Relaxed point defects in YSc3O6 (Ia-3)

Each is one defect in a periodic cell, named by the atoms that it adds and removes. Nearby atoms may have rearranged, and its site needn't be the most stable one. Unless it was free, the lattice is the bulk crystal's, which may come from another functional.

One interstitial Li atom (LiO48Sc24Y8), relaxed in r2SCAN with the lattice free:
81
Lattice="-10.0469 -0.0203 0.0203 -0.0203 -10.0469 0.0203 -0.0203 -0.0203 10.0469" pbc="T T T"
Sc -2.532 -7.86 0.022
Sc -7.558 -7.247 0.044
Y -0.016 -5.032 0.01
Sc -2.526 -2.839 0.031
Sc -7.551 -2.236 0.126
O -6.532 -8.743 1.034
O -3.566 -6.356 1.029
O -1.491 -1.341 1.026
O -8.568 -3.736 1.072
O -1.035 -8.581 1.334
O -4.022 -3.545 1.329
O -6.034 -1.496 1.32
O -9.046 -6.542 1.358
O -3.722 -9.042 1.491
O -6.372 -6.068 1.505
O -1.344 -4.015 1.5
O -8.727 -1.057 1.518
Sc -5.034 -7.546 2.212
Sc -0.03 -2.527 2.205
Sc -7.239 -10.04 2.53
Sc -2.218 -10.049 2.525
Sc -7.87 -5.073 2.54
Sc -2.844 -5.044 2.526
Sc -0.028 -7.547 2.838
Sc -5.012 -2.519 2.825
O -6.362 -4.01 3.532
O -3.698 -1.031 3.53
O -8.737 -9.046 3.565
O -1.34 -6.051 3.56
O -6.063 -8.572 3.713
O -4.027 -6.512 3.716
O -9.055 -3.571 3.73
O -1.02 -1.501 3.701
O -1.497 -8.738 4.021
O -8.577 -6.371 4.036
O -3.551 -3.706 4.004
O -6.521 -1.331 3.979
Sc -7.538 -2.831 4.924
Y -5.046 -10.062 5.04
Sc -7.551 -7.867 5.027
Sc -2.531 -7.234 5.028
Y -5.041 -5.012 5.048
Sc -2.516 -2.207 4.999
Y -10.023 -0.043 5.035
Y -10.055 -5.057 5.08
O -6.527 -6.362 6.048
O -3.556 -8.734 6.057
O -1.524 -3.716 6.062
O -8.49 -1.357 6.114
O -3.985 -1.509 6.336
O -9.041 -8.574 6.376
O -1.052 -6.527 6.366
O -6.12 -3.479 6.362
O -6.362 -9.021 6.535
O -3.727 -6.056 6.527
O -1.326 -1.023 6.501
O -8.741 -3.978 6.613
Sc -5.025 -7.552 7.233
Sc -0.132 -2.54 7.241
Sc -2.851 -10.048 7.545
Li -7.555 -2.543 7.549
Sc -7.862 -9.966 7.552
Sc -7.267 -5.168 7.565
Sc -2.231 -5.066 7.552
Sc -4.93 -2.527 7.836
Sc -0.058 -7.562 7.865
O -6.368 -1.109 8.484
O -1.355 -9.058 8.571
O -8.767 -6.113 8.583
O -3.736 -4.044 8.576
O -4.03 -8.587 8.731
O -6.088 -6.56 8.741
O -1.077 -3.557 8.741
O -8.989 -1.608 8.735
O -1.526 -6.379 9.04
O -6.619 -3.73 8.984
O -3.538 -1.351 9.015
O -8.603 -8.772 9.069
Y -0.021 -0.055 10.029
Y -5.054 -0.03 10.017
Y -5.086 -5.044 10.062
